Relaxed surfaces of Rb2Mg7Mo12O32 (P-3m1)

Miller indices refer to the conventional cell with roughly a = 5.8 Å, c = 22.1 Å. A slab's termination, or an adsorbate's site, needn't be the most stable one. Unless it was free, the lattice is the bulk crystal's, which may come from another functional.

A (01-11) slab (21 Mg, 36 Mo, 96 O and 6 Rb atoms), relaxed in r2SCAN:
159
Lattice="5.7856 0 0 -2.8928 22.6781 0 0 0 30.493" pbc="T T F"
O -1.451 14.718 7.304
O 1.451 14.718 7.304
O 2.893 18.224 7.751
Rb 2.893 12.456 7.921
Mg 2.893 16.16 8.008
O 0 18.572 7.963
Mo 0 14.818 8.326
Mo -1.669 19.663 8.486
Mo 1.669 19.663 8.486
O 2.893 21.175 8.845
O 0 5.865 8.943
O 0 20.885 9.025
O 2.893 6.222 9.12
O 1.435 1.252 9.257
O 4.35 1.252 9.257
O -1.374 16.103 9.368
O 1.374 16.103 9.368
Mg 0 3.993 9.471
Mo 1.229 7.351 9.615
Mo 4.557 7.351 9.615
O 0 8.875 9.575
Mg 0 17.491 9.733
Mo 2.893 1.978 9.897
O 2.893 8.624 10.107
Mg 0 0.07 10.219
O 0 14.079 10.28
O -1.308 19.013 10.299
O 1.308 19.013 10.299
O 2.893 13.871 10.409
O 1.554 3.656 10.539
O 4.232 3.656 10.539
Mg 2.893 5.137 10.859
Rb 0 11.257 10.875
Mo 0 20.474 11.046
Mo -1.635 15.176 11.141
Mo 1.635 15.176 11.141
Mg 2.893 18.579 11.267
O 1.59 6.774 11.442
O 4.196 6.774 11.442
O -1.468 21.699 11.398
O 1.468 21.699 11.398
O 0 16.421 11.572
O 2.893 16.714 11.678
O 0 1.609 11.773
O 2.893 1.746 11.814
Mo 2.893 8.275 12.226
Mo 1.259 2.935 12.443
Mo 4.526 2.935 12.443
Mg 0 6.41 12.456
O 1.468 9.516 12.577
O 4.317 9.516 12.577
O 2.893 4.219 12.75
O 0 4.511 12.843
O 0 19.34 12.776
O -1.492 14.271 12.886
O 1.492 14.271 12.886
O 2.893 19.615 12.869
Mg 0 17.397 13.204
Mo -1.277 20.917 13.192
Mo 1.277 20.917 13.192
Mo 2.893 15.513 13.325
O 2.893 22.029 13.896
O 0 22.218 13.884
O 2.893 7.153 13.961
O 0 7.448 14.047
O 1.451 2.17 14.228
O 4.335 2.17 14.228
Rb 0 12.418 14.158
O -1.566 16.944 14.218
O 1.566 16.944 14.218
Mg 2.893 5.239 14.377
Mo 1.63 8.744 14.379
Mo 4.155 8.744 14.379
Mo 0 3.406 14.602
Mg 2.893 18.494 14.644
O 2.893 10.101 14.947
O 0 9.895 15.092
O -1.571 20.071 15.09
O 1.571 20.071 15.09
Mg 2.893 1.107 15.247
O 1.322 4.821 15.403
O 4.463 4.821 15.403
O 2.893 14.998 15.401
O 0 14.791 15.546
Mg 0 6.398 15.849
Mo 2.893 21.486 15.891
Mo -1.263 16.148 16.114
Mo 1.263 16.148 16.114
Mg 0 19.653 16.116
O 1.451 0.044 16.265
O 4.335 0.044 16.265
O 1.327 7.949 16.275
O 4.459 7.949 16.275
Rb 2.893 12.474 16.335
O 2.893 17.444 16.446
O 0 17.739 16.532
O 2.893 2.674 16.609
O 0 2.863 16.597
Mo 0 9.379 17.168
Mo 1.616 3.975 17.301
Mo 4.17 3.975 17.301
Mg 2.893 7.495 17.289
O 0 5.277 17.624
O 1.401 10.621 17.607
O 4.384 10.621 17.607
O 2.893 20.381 17.65
O 2.893 5.553 17.717
O 0 20.674 17.743
O -1.424 15.376 17.916
O 1.424 15.376 17.916
Mg 2.893 18.482 18.037
Mo -1.634 21.957 18.05
Mo 1.634 21.957 18.05
Mo 0 16.617 18.267
O 2.893 0.468 18.679
O 0 0.606 18.72
O 0 8.178 18.815
O 2.893 8.471 18.921
O 1.425 3.193 19.095
O 4.361 3.193 19.095
O -1.303 18.118 19.051
O 1.303 18.118 19.051
Mg 0 6.313 19.226
Mo 2.893 4.418 19.447
Mo 1.258 9.716 19.352
Mo 4.528 9.716 19.352
Rb 2.893 13.636 19.618
Mg 0 19.755 19.634
O -1.339 21.236 19.954
O 1.339 21.236 19.954
O 0 11.021 20.084
O 1.584 5.879 20.194
O 4.201 5.879 20.194
O 2.893 10.813 20.213
Mg 0 2.144 20.274
O 0 16.268 20.386
Mo 2.893 0.236 20.596
Mg 2.893 7.401 20.76
O 2.893 16.017 20.918
Mo -1.664 17.541 20.878
Mo 1.664 17.541 20.878
Mg 2.893 20.899 21.022
O 1.518 8.789 21.125
O 4.267 8.789 21.125
O 1.435 0.962 21.236
O 4.35 0.962 21.236
O 0 18.67 21.373
O 2.893 4.007 21.468
O 2.893 19.027 21.55
O 0 3.717 21.648
Mo 1.224 5.229 22.007
Mo 4.561 5.229 22.007
Mo 2.893 10.074 22.167
O 2.893 6.32 22.53
Mg 0 8.732 22.485
Rb 0 12.436 22.572
O 0 6.669 22.742
O 1.442 10.174 23.189
O 4.344 10.174 23.189

A (10-10) slab (21 Mg, 36 Mo, 96 O and 6 Rb atoms), relaxed in r2SCAN with the first 74 atoms held:
159
Lattice="5.7856 0 0 0 22.1177 0 0 0 31.7592" pbc="T T F"
O 1.497 8.779 12.155
O 4.289 8.779 12.155
Mo 0 2.382 12.764
O 0 15.698 12.82
Mg 2.893 0 12.96
Mg 2.893 4.187 12.96
O 2.893 6.137 12.96
O 2.893 15.981 12.96
Mg 2.893 17.931 12.96
O 0 6.42 13.101
Mo 0 19.736 13.157
Mo 1.629 7.604 13.69
Mo 4.157 7.604 13.69
O 1.497 13.339 13.766
O 4.289 13.339 13.766
O 1.459 20.865 13.788
O 4.327 20.865 13.788
O 1.319 3.582 13.869
O 4.466 3.582 13.869
Mo 2.893 14.514 14.42
O 2.893 1.253 14.616
O 0 1.442 14.631
Mg 0 5.002 14.631
O 0 8.579 14.631
O 2.893 8.779 14.572
Rb 0 11.275 14.631
Mg 0 16.321 14.631
O 0 18.28 14.631
O 2.893 18.535 14.777
O 1.324 6.42 15.395
O 4.461 6.42 15.395
Mo 1.276 19.736 15.367
Mo 4.51 19.736 15.367
O 1.568 15.698 15.536
O 4.217 15.698 15.536
Mo 1.617 2.382 15.564
Mo 4.169 2.382 15.564
O 0 3.582 16.154
O 2.893 3.838 16.301
Mg 2.893 5.797 16.301
Rb 2.893 10.843 16.301
O 2.893 13.538 16.301
Mg 2.893 17.115 16.301
O 2.893 20.675 16.301
O 0 20.865 16.315
O 0 13.339 16.359
Mo 0 7.604 16.511
O 1.434 1.253 17.143
O 4.352 1.253 17.143
O 1.574 18.535 17.062
O 4.212 18.535 17.062
O 1.396 8.779 17.165
O 4.39 8.779 17.165
Mo 1.264 14.514 17.241
Mo 4.522 14.514 17.241
Mo 2.893 2.382 17.774
O 2.893 15.698 17.83
Mg 0 0 17.971
Mg 0 4.187 17.971
O 0 6.137 17.971
O 0 15.981 17.971
Mg 0 17.931 17.971
O 2.893 6.42 18.112
Mo 2.893 19.736 18.168
Mo 1.264 7.604 18.701
Mo 4.522 7.604 18.701
O 1.396 13.339 18.777
O 4.39 13.339 18.777
O 1.434 20.865 18.799
O 4.352 20.865 18.799
O 1.574 3.582 18.879
O 4.212 3.582 18.879
Mo 0 14.514 19.43
O 0 8.779 19.583
O 5.702 6.213 7.666
Mg 5.709 4.32 7.978
O 2.803 6.409 8.038
O 4.22 15.019 8.353
Rb 3.032 12.273 8.543
O 0.359 12.977 8.719
Mo 1.17 7.392 8.79
Mo 4.492 7.392 8.776
O 4.219 3.655 8.928
O 1.321 3.651 8.989
O 5.717 8.878 9.098
Mo 5.605 14.494 9.4
Mg 2.984 16.279 9.424
O 5.651 1.328 9.464
Mg 2.757 4.877 9.473
O 2.842 8.507 9.545
O 2.898 18.263 9.492
O 0.007 18.573 9.744
O 2.85 1.376 9.861
Mo 4.342 2.353 10.285
O 1.502 6.421 10.431
O 4.154 6.378 10.393
O 1.306 15.636 10.361
Mo 1.199 2.416 10.548
Mo 1.673 19.54 10.496
Mo 4.131 19.532 10.5
O 4.396 15.783 10.681
Rb 0.132 10.861 10.956
O 2.72 3.628 11.13
Mg 0.033 17.068 11.185
O 5.496 3.773 11.3
Mg 5.724 5.694 11.32
O 2.871 13.373 11.274
O 5.737 13.609 11.273
O 0.006 20.594 11.293
O 2.91 20.873 11.263
Mo 2.886 7.626 11.515
O 1.401 1.233 12.145
O 1.301 18.459 12.093
O 4.494 18.475 12.106
O 4.235 1.494 12.159
Mo 1.605 14.523 12.224
Mo 4.124 14.529 12.22
O 5.785 1.295 19.63
O 2.917 8.528 19.649
Mg 2.895 16.349 19.613
O 2.893 18.277 19.647
O 2.891 1.44 19.654
Mg 2.866 5.03 19.679
O 0 18.531 19.802
Rb 2.785 11.29 20.007
O 4.254 6.352 20.256
Mo 1.622 19.727 20.36
Mo 4.164 19.727 20.36
O 1.576 6.493 20.536
O 1.308 15.781 20.528
O 4.483 15.782 20.528
Mo 1.315 2.441 20.57
Mo 4.467 2.443 20.565
O 2.887 3.561 21.135
O 0 20.755 21.215
O 2.893 20.913 21.24
O 5.784 3.927 21.432
O 0.004 13.673 21.414
Mg 5.697 5.949 21.484
Mo 3.056 7.64 21.529
Mg 0.002 17.274 21.495
O 2.901 13.318 21.846
O 1.35 18.673 22.101
O 4.437 18.672 22.1
O 2.518 9.164 22.198
Mo 1.668 14.802 22.177
Mo 4.124 14.803 22.177
O 1.54 1.325 22.297
O 4.225 1.336 22.308
Rb 5.634 9.879 22.346
Mo 5.779 2.327 22.646
O 4.457 7.138 22.581
O 0.004 15.799 22.909
Mg 2.889 22.018 22.857
Mg 2.894 18.028 23.028
Mo 5.784 20.229 23.09
O 2.896 16.103 23.161
O 1.453 20.913 23.808
O 4.327 20.911 23.806

A (11-20) slab (28 Mg, 48 Mo, 128 O and 8 Rb atoms), relaxed in r2SCAN with the first 106 atoms held:
212
Lattice="10.021 0 0 0 22.1177 0 0 0 26.2073" pbc="T T F"
Mg 5.01 0 10.843
O 3.355 1.253 10.843
O 8.351 1.442 10.843
Mo 0.197 2.382 10.843
O 6.827 3.582 10.843
O 1.67 3.838 10.843
Mg 5.01 4.187 10.843
Mg 8.351 5.002 10.843
Mg 1.67 5.797 10.843
O 5.01 6.137 10.843
O 9.88 6.42 10.843
Mo 6.47 7.604 10.843
O 8.351 8.579 10.843
O 3.399 8.779 10.843
Rb 1.67 10.843 10.843
Rb 8.351 11.275 10.843
O 6.622 13.339 10.843
O 1.67 13.538 10.843
Mo 3.551 14.514 10.843
O 0.141 15.698 10.843
O 5.01 15.981 10.843
Mg 8.351 16.321 10.843
Mg 1.67 17.115 10.843
Mg 5.01 17.931 10.843
O 8.351 18.28 10.843
O 3.194 18.535 10.843
Mo 9.824 19.736 10.843
O 1.67 20.675 10.843
O 6.666 20.865 10.843
Mo 2.407 2.382 12.119
Mo 4.281 7.604 12.107
Mo 5.74 14.514 12.107
Mo 7.614 19.736 12.119
O 9.112 3.582 12.162
O 7.586 6.42 12.167
O 5.816 8.779 12.239
O 4.205 13.339 12.239
O 2.435 15.698 12.167
O 0.908 18.535 12.162
O 0.828 1.253 12.302
O 5.838 1.253 12.277
O 0.806 8.779 12.34
O 9.215 13.339 12.34
O 4.183 20.865 12.277
O 9.193 20.865 12.302
O 4.102 3.582 12.416
O 2.576 6.42 12.411
O 7.445 15.698 12.411
O 5.919 18.535 12.416
Mo 7.417 2.382 12.46
Mo 9.291 7.604 12.472
Mo 0.73 14.514 12.472
Mo 2.604 19.736 12.46
Mg 0 0 13.736
O 8.365 1.253 13.736
O 3.34 1.442 13.736
Mo 5.207 2.382 13.736
O 1.817 3.582 13.736
O 6.681 3.838 13.736
Mg 0 4.187 13.736
Mg 3.34 5.002 13.736
Mg 6.681 5.797 13.736
O 0 6.137 13.736
O 4.87 6.42 13.736
Mo 1.459 7.604 13.736
O 3.34 8.579 13.736
O 8.409 8.779 13.736
Rb 6.681 10.843 13.736
Rb 3.34 11.275 13.736
O 1.612 13.339 13.736
O 6.681 13.538 13.736
Mo 8.561 14.514 13.736
O 5.151 15.698 13.736
O 0 15.981 13.736
Mg 3.34 16.321 13.736
Mg 6.681 17.115 13.736
Mg 0 17.931 13.736
O 3.34 18.28 13.736
O 8.204 18.535 13.736
Mo 4.814 19.736 13.736
O 6.681 20.675 13.736
O 1.656 20.865 13.736
Mo 7.417 2.382 15.012
Mo 9.291 7.604 15
Mo 0.73 14.514 15
Mo 2.604 19.736 15.012
O 4.102 3.582 15.055
O 2.576 6.42 15.06
O 0.806 8.779 15.131
O 9.215 13.339 15.131
O 7.445 15.698 15.06
O 5.919 18.535 15.055
O 0.828 1.253 15.169
O 5.838 1.253 15.195
O 5.816 8.779 15.233
O 4.205 13.339 15.233
O 4.183 20.865 15.195
O 9.193 20.865 15.169
O 9.112 3.582 15.309
O 7.586 6.42 15.304
O 2.435 15.698 15.304
O 0.908 18.535 15.309
Mo 2.407 2.382 15.352
Mo 4.281 7.604 15.364
Mo 5.74 14.514 15.364
Mo 7.614 19.736 15.352
Rb 7.212 10.69 7.553
Rb 2.809 11.428 7.553
O 6.676 3.658 7.81
O 8.262 8.178 7.757
O 1.759 13.939 7.757
O 3.345 18.46 7.81
O 8.482 1.361 7.972
O 0.173 6.344 7.986
O 4.788 6.338 8.01
O 5.233 15.779 8.01
O 9.848 15.773 7.986
O 1.539 20.757 7.972
O 3.576 1.49 8.116
O 1.911 3.733 8.061
Mg 3.331 5.062 8.146
Mg 6.515 5.595 8.113
Mg 3.506 16.522 8.113
Mg 6.69 17.056 8.146
O 8.11 18.384 8.061
O 6.445 20.628 8.116
Mo 5.263 2.336 8.174
Mg 0.183 4.431 8.164
Mg 9.838 17.687 8.164
Mo 4.758 19.781 8.174
Mg 0 0 8.254
Mo 1.415 7.814 8.253
O 3.088 8.771 8.262
O 6.933 13.347 8.262
Mo 8.606 14.304 8.253
O 0.451 9.309 8.852
O 9.57 12.808 8.852
Mo 7.539 2.275 9.18
O 4.194 3.643 9.225
O 2.523 6.486 9.25
Mo 9.135 7.71 9.166
Mo 0.886 14.408 9.166
O 7.498 15.632 9.25
O 5.827 18.474 9.225
Mo 2.482 19.843 9.18
O 6.006 1.082 9.438
O 0.9 1.267 9.357
O 5.848 8.787 9.401
O 4.173 13.33 9.401
O 9.121 20.851 9.357
O 4.015 21.036 9.438
Mo 2.433 2.415 9.536
O 9.158 3.619 9.516
O 7.542 6.336 9.535
Mo 4.311 7.643 9.546
Mo 5.71 14.475 9.546
O 2.479 15.782 9.535
O 0.863 18.499 9.516
Mo 7.588 19.703 9.536
O 8.481 1.265 16.498
O 1.54 20.852 16.498
Mg 5.01 0 16.637
O 3.375 1.187 16.616
O 6.731 3.658 16.616
Mo 6.464 7.594 16.632
O 8.304 8.615 16.575
O 3.384 8.875 16.638
O 6.637 13.242 16.638
O 1.717 13.503 16.575
Mo 3.557 14.524 16.632
O 3.29 18.46 16.616
O 6.646 20.931 16.616
Mo 0.231 2.366 16.66
O 1.719 3.862 16.684
Mg 8.352 4.964 16.669
O 4.924 6.14 16.698
O 9.895 6.461 16.699
O 0.126 15.657 16.699
O 5.096 15.977 16.698
Mg 1.669 17.153 16.669
O 8.302 18.255 16.684
Mo 9.79 19.752 16.66
Mg 4.865 4.182 16.797
Mg 1.732 5.878 16.807
Mg 8.289 16.24 16.807
Mg 5.156 17.936 16.797
Mo 7.45 2.232 17.793
Mo 2.547 2.399 17.79
Mo 4.141 7.631 17.782
Mo 5.88 14.486 17.782
Mo 7.474 19.719 17.79
Mo 2.571 19.886 17.793
O 9.021 3.429 17.944
O 1 18.688 17.944
O 7.483 6.292 18.004
Rb 7.72 10.92 18.032
Rb 2.301 11.197 18.032
O 2.538 15.826 18.004
Mo 8.892 7.541 18.145
Mo 1.129 14.577 18.145
O 6.117 1.18 18.19
O 0.954 1.423 18.226
O 5.747 8.629 18.209
O 4.274 13.488 18.209
O 9.067 20.695 18.226
O 3.904 20.938 18.19
O 2.731 6.627 18.343
O 7.29 15.491 18.343
O 3.87 3.505 18.359
O 6.151 18.612 18.359
O 9.328 8.766 19.261
O 0.693 13.352 19.261

A (11-20) slab (28 Mg, 48 Mo, 128 O and 8 Rb atoms), relaxed in r2SCAN with the first 82 atoms held:
212
Lattice="10.021 0 0 0 22.1177 0 0 0 27.7255" pbc="T T F"
Mg 0 0 12.416
O 8.365 1.253 12.416
O 3.34 1.442 12.416
Mo 5.207 2.382 12.416
O 1.817 3.582 12.416
O 6.681 3.838 12.416
Mg 0 4.187 12.416
Mg 3.34 5.002 12.416
Mg 6.681 5.797 12.416
O 0 6.137 12.416
O 4.87 6.42 12.416
Mo 1.459 7.604 12.416
O 3.34 8.579 12.416
O 8.409 8.779 12.416
Rb 6.681 10.843 12.416
Rb 3.34 11.275 12.416
O 1.612 13.339 12.416
O 6.681 13.538 12.416
Mo 8.561 14.514 12.416
O 5.151 15.698 12.416
O 0 15.981 12.416
Mg 3.34 16.321 12.416
Mg 6.681 17.115 12.416
Mg 0 17.931 12.416
O 3.34 18.28 12.416
O 8.204 18.535 12.416
Mo 4.814 19.736 12.416
O 6.681 20.675 12.416
O 1.656 20.865 12.416
Mo 7.417 2.382 13.692
O 4.102 3.582 13.736
O 2.576 6.42 13.741
Mo 9.291 7.604 13.68
Mo 0.73 14.514 13.68
O 7.445 15.698 13.741
O 5.919 18.535 13.736
Mo 2.604 19.736 13.692
O 0.806 8.779 13.812
O 9.215 13.339 13.812
O 0.828 1.253 13.85
O 5.838 1.253 13.875
O 5.816 8.779 13.913
O 4.205 13.339 13.913
O 4.183 20.865 13.875
O 9.193 20.865 13.85
Mo 2.407 2.382 14.033
O 9.112 3.582 13.99
O 7.586 6.42 13.985
Mo 4.281 7.604 14.045
Mo 5.74 14.514 14.045
O 2.435 15.698 13.985
O 0.908 18.535 13.99
Mo 7.614 19.736 14.033
Mg 5.01 0 15.309
O 3.355 1.253 15.309
O 8.351 1.442 15.309
Mo 0.197 2.382 15.309
O 6.827 3.582 15.309
O 1.67 3.838 15.309
Mg 5.01 4.187 15.309
Mg 8.351 5.002 15.309
Mg 1.67 5.797 15.309
O 5.01 6.137 15.309
O 9.88 6.42 15.309
Mo 6.47 7.604 15.309
O 8.351 8.579 15.309
O 3.399 8.779 15.309
Rb 1.67 10.843 15.309
Rb 8.351 11.275 15.309
O 6.622 13.339 15.309
O 1.67 13.538 15.309
Mo 3.551 14.514 15.309
O 0.141 15.698 15.309
O 5.01 15.981 15.309
Mg 8.351 16.321 15.309
Mg 1.67 17.115 15.309
Mg 5.01 17.931 15.309
O 8.351 18.28 15.309
O 3.194 18.535 15.309
Mo 9.824 19.736 15.309
O 1.67 20.675 15.309
O 6.666 20.865 15.309
O 0.825 1.894 7.931
O 3.964 3.561 7.929
O 2.751 6.447 7.923
O 5.925 8.143 7.944
O 4.096 13.974 7.944
O 7.27 15.671 7.923
O 6.057 18.556 7.929
O 9.196 20.224 7.931
Mo 2.637 2.46 8.435
Mo 4.107 7.516 8.432
Mo 5.914 14.601 8.432
Mo 7.384 19.658 8.435
Rb 1.716 10.848 9.097
Rb 8.305 11.27 9.097
O 3.433 1.104 9.403
Mg 5.084 4.189 9.427
Mg 1.608 5.834 9.411
O 3.372 8.871 9.395
O 6.649 13.247 9.395
Mg 8.413 16.283 9.411
Mg 4.937 17.929 9.427
O 6.588 21.014 9.403
O 1.634 3.825 9.487
O 5.11 6.175 9.509
O 4.911 15.943 9.509
O 8.387 18.293 9.487
O 9.79 6.337 9.628
O 0.231 15.78 9.628
O 8.532 1.463 9.697
Mo 0.224 2.233 9.711
O 6.922 3.721 9.678
Mo 6.471 7.803 9.747
O 8.185 8.699 9.735
O 1.836 13.418 9.735
Mo 3.55 14.314 9.747
O 3.099 18.397 9.678
Mo 9.797 19.884 9.711
O 1.488 20.654 9.697
Mg 5.01 0 9.839
Mg 8.361 5.03 9.762
Mg 1.66 17.087 9.762
O 9.229 3.587 10.796
O 7.498 6.473 10.812
Mo 4.245 7.607 10.839
O 5.672 9.086 10.798
O 4.349 13.032 10.798
Mo 5.776 14.511 10.839
O 2.523 15.645 10.812
O 0.792 18.53 10.796
O 0.943 1.034 10.934
O 5.878 1.282 10.929
Mo 2.457 2.408 10.852
Mo 7.563 19.71 10.852
O 4.143 20.836 10.929
O 9.077 21.084 10.934
O 0.825 8.791 10.974
O 9.196 13.326 10.974
Mo 7.426 2.418 11.106
O 4.163 3.602 11.081
O 2.549 6.4 11.064
Mo 9.33 7.63 11.109
Mo 0.691 14.488 11.109
O 7.472 15.718 11.064
O 5.858 18.515 11.081
Mo 2.595 19.7 11.106
Mo 2.415 2.418 16.62
O 9.174 3.602 16.644
Mo 4.32 7.63 16.617
Mo 5.701 14.488 16.617
O 0.847 18.515 16.644
Mo 7.606 19.7 16.62
O 7.559 6.4 16.661
O 2.462 15.718 16.661
O 5.954 1.034 16.792
O 0.868 1.282 16.796
O 5.836 8.791 16.752
O 4.185 13.326 16.752
O 9.153 20.836 16.796
O 4.067 21.084 16.792
Mo 7.468 2.408 16.873
O 4.219 3.587 16.93
O 2.487 6.473 16.914
Mo 9.255 7.607 16.887
O 0.661 9.086 16.927
O 9.36 13.032 16.927
Mo 0.766 14.511 16.887
O 7.533 15.645 16.914
O 5.802 18.53 16.93
Mo 2.553 19.71 16.873
Mg 0 0 17.887
O 3.522 1.463 18.029
Mo 5.234 2.233 18.015
O 1.912 3.721 18.048
Mg 3.35 5.03 17.963
Mo 1.46 7.803 17.979
O 3.175 8.699 17.99
O 6.846 13.418 17.99
Mo 8.561 14.314 17.979
Mg 6.671 17.087 17.963
O 8.109 18.397 18.048
Mo 4.787 19.884 18.015
O 6.499 20.654 18.029
O 4.779 6.337 18.097
O 5.242 15.78 18.097
O 6.645 3.825 18.238
O 0.099 6.175 18.216
O 9.922 15.943 18.216
O 3.376 18.293 18.238
O 8.443 1.104 18.322
Mg 0.073 4.189 18.298
Mg 6.618 5.834 18.314
O 8.382 8.871 18.33
O 1.639 13.247 18.33
Mg 3.403 16.283 18.314
Mg 9.948 17.929 18.298
O 1.578 21.014 18.322
Rb 6.727 10.848 18.629
Rb 3.294 11.27 18.629
Mo 7.647 2.46 19.291
Mo 9.118 7.516 19.294
Mo 0.903 14.601 19.294
Mo 2.374 19.658 19.291
O 5.836 1.894 19.795
O 8.974 3.561 19.797
O 7.762 6.447 19.802
O 0.914 8.143 19.782
O 9.107 13.974 19.782
O 2.259 15.671 19.802
O 1.047 18.556 19.797
O 4.185 20.224 19.795

A (11-23) slab (28 Mg, 48 Mo, 128 O and 8 Rb atoms), relaxed in r2SCAN with the first 90 atoms held:
212
Lattice="10.021 0 0 5.0105 23.7593 0 0 0 28.3242" pbc="T T F"
O 7.445 12.984 11.937
O 5.838 21.222 11.945
O 10.849 21.232 11.922
Mg 8.351 1.487 11.957
O 5.816 5.512 12.037
Mo 9.824 17.316 11.952
Mg 1.67 2.226 12.247
Mo 7.417 22.34 12.187
O 11.633 10.304 12.309
O 11.691 18.19 12.295
O 5.01 2.543 12.371
O 6.681 10.49 12.382
O 6.666 18.367 12.365
O 9.88 2.806 12.474
Mo 12.428 22.216 12.504
Mo 8.561 11.397 12.738
O 10.929 15.716 12.742
O 14.123 23.442 12.666
Mg 5.01 19.533 12.822
Mo 6.47 3.909 12.907
O 9.112 23.35 12.903
O 5.919 15.623 12.979
Mo 7.614 16.85 13.14
O 5.151 12.5 13.17
O 8.351 4.817 13.263
O 3.399 5.002 13.336
O 10.021 12.763 13.274
O 13.376 20.699 13.28
O 8.351 20.875 13.349
Mg 3.34 13.08 13.398
Mo 12.625 16.725 13.458
O 9.215 9.794 13.608
O 7.586 2.323 13.707
O 4.205 9.757 13.702
Mg 6.681 13.82 13.688
O 4.183 17.843 13.699
O 9.193 17.834 13.723
Mo 10.218 21.75 13.692
O 2.576 2.233 13.934
Mo 10.751 10.936 13.914
Mg 10.021 14.578 13.986
Mo 4.281 3.447 14.083
Rb 1.67 6.924 14.09
O 3.34 14.904 14.113
O 6.827 22.868 14.131
Rb 8.351 7.326 14.248
O 8.204 15.141 14.207
O 11.691 23.105 14.224
Mo 5.74 10.802 14.254
Mo 9.291 3.314 14.423
O 7.445 12.016 14.403
Mg 5.01 23.431 14.352
Mg 3.34 0.43 14.649
O 5.816 4.492 14.635
O 12.456 11.927 14.63
Mo 4.814 16.259 14.645
O 5.838 20.175 14.614
O 10.849 20.166 14.638
O 10.827 4.455 14.729
Mg 6.681 1.17 14.94
Mo 12.428 21.284 14.88
O 6.622 9.248 15.002
O 6.681 17.134 14.988
O 10.021 1.486 15.064
O 11.691 9.433 15.074
O 11.677 17.31 15.058
O 4.87 1.75 15.167
Mo 7.417 21.159 15.197
Mo 3.551 10.341 15.431
O 5.919 14.659 15.435
O 9.112 22.386 15.359
Mg 10.021 18.476 15.515
Mo 1.459 2.852 15.6
O 14.123 22.293 15.596
O 10.929 14.566 15.671
Mo 12.625 15.793 15.833
O 10.162 11.443 15.863
O 3.34 3.76 15.956
O 8.409 3.945 16.029
O 5.01 11.707 15.967
O 8.365 19.642 15.973
O 13.361 19.819 16.042
Mg 8.351 12.023 16.091
Mo 7.614 15.669 16.15
O 4.205 8.738 16.301
O 2.576 1.266 16.4
Mg 11.691 12.763 16.381
O 4.183 16.777 16.416
O 9.193 16.786 16.392
Mo 5.207 20.693 16.385
O 4.913 4.808 7.115
O 10.867 12.967 7.05
Rb 4.293 16.186 7.923
O 7.865 4.393 8.226
O 8.52 22.879 8.155
O 2.545 4.441 8.513
Mo 4.185 5.306 8.563
O 4.414 7.029 8.601
Mo 10.225 23.671 8.578
O 6.764 1.297 8.716
Mo 11.414 13.069 8.657
O 1.825 1.237 8.843
Mg 10.085 1.781 9.031
O 10.732 6.394 9.085
Mo 9.103 5.315 9.183
O 12.715 14.292 9.234
O 10.946 22.03 9.193
O 5.853 22.3 9.222
Mg 3.146 2.566 9.287
Mg 6.765 3.173 9.333
Rb 7.665 9.122 9.632
O 11.607 19.332 9.586
Mo 12.347 23.402 9.635
O 10.042 3.614 9.661
O 4.974 3.973 9.725
Rb 2.244 8.752 9.676
O 6.711 11.702 9.66
Mo 7.379 23.272 9.744
O 11.703 11.467 9.755
O 4.189 0.976 9.878
O 6.252 16.693 9.905
O 9.117 0.683 10.206
Mo 3.518 12.481 10.242
Mg 10.059 20.549 10.229
Mo 1.425 5.023 10.328
O 10.188 13.514 10.265
O 10.852 16.778 10.386
O 8.292 6.112 10.609
Mo 12.531 18.233 10.588
O 8.388 21.758 10.595
O 3.247 5.876 10.704
O 4.264 10.783 10.675
O 5.076 13.775 10.684
Mg 8.418 14.078 10.721
O 13.361 21.927 10.683
O 9.048 18.857 10.836
Mg 11.728 15.067 10.927
Mo 7.517 17.669 10.85
O 4.129 18.812 10.94
O 2.553 3.418 10.994
O 9.205 10.847 10.976
Mo 5.221 22.823 11.011
Mo 5.806 12.001 11.109
O 7.556 3.279 11.184
Mg 5.057 15.667 11.222
Mo 9.258 4.468 11.447
O 8.352 15.926 11.393
O 6.802 0.161 11.494
O 1.691 0.415 11.523
O 13.254 16.244 11.549
Mg 4.968 0.746 11.63
Mo 10.75 11.841 11.574
O 12.39 13.166 11.711
Mo 4.264 4.396 11.766
Rb 4.925 8.071 11.783
O 10.755 5.715 11.925
O 9.389 8.512 16.462
Mo 5.726 9.833 16.567
O 7.494 1.044 16.684
Mo 9.282 2.381 16.822
Mg 5.072 13.517 16.758
O 8.292 13.84 16.83
O 11.813 21.821 16.831
O 3.208 14.089 16.871
O 6.687 22.057 16.944
Mo 4.365 2.197 17.026
Mo 10.96 9.601 17.046
O 2.551 10.988 17.157
Mg 9.962 22.364 17.245
O 7.46 10.83 17.317
Mo 9.818 15.187 17.296
Mg 13.441 23.04 17.326
O 0.82 3.378 17.382
O 10.952 19.272 17.358
O 6.762 8.3 17.54
O 5.943 19.157 17.5
Mo 7.511 20.318 17.492
Mg 1.556 0.142 17.557
O 11.677 16.108 17.634
Mo 12.556 19.865 17.732
O 9.798 0.672 17.759
Rb 6.942 5.38 17.825
O 11.759 8.311 17.835
O 6.673 16.294 17.757
O 4.804 0.464 17.954
Mo 8.613 9.358 17.965
O 14.155 21.265 17.963
Mo 6.374 1.861 18.068
Rb 2.733 5.497 18.072
O 10.873 13.597 18.127
Mg 4.975 17.437 18.104
O 7.984 2.874 18.361
O 5.08 3.352 18.432
O 8.762 21.224 18.42
O 10.161 10.577 18.561
O 5.364 12.763 18.577
Mo 7.688 14.781 18.619
O 5.236 10.072 18.674
Mg 3.77 11.433 18.652
Mo 12.621 14.614 18.724
O 13.434 18.697 18.685
Mg 6.843 11.594 19.106
O 9.18 15.749 19.095
O 4.076 15.918 19.064
Mg 9.913 12.357 19.189
Mo 6.46 8.631 19.424
O 8.138 12.998 19.384
O 3.015 12.95 19.686
Mo 4.686 14.242 19.736
O 7.732 9.934 19.886
O 6.448 14.952 20.108
O 5.998 7.234 20.293
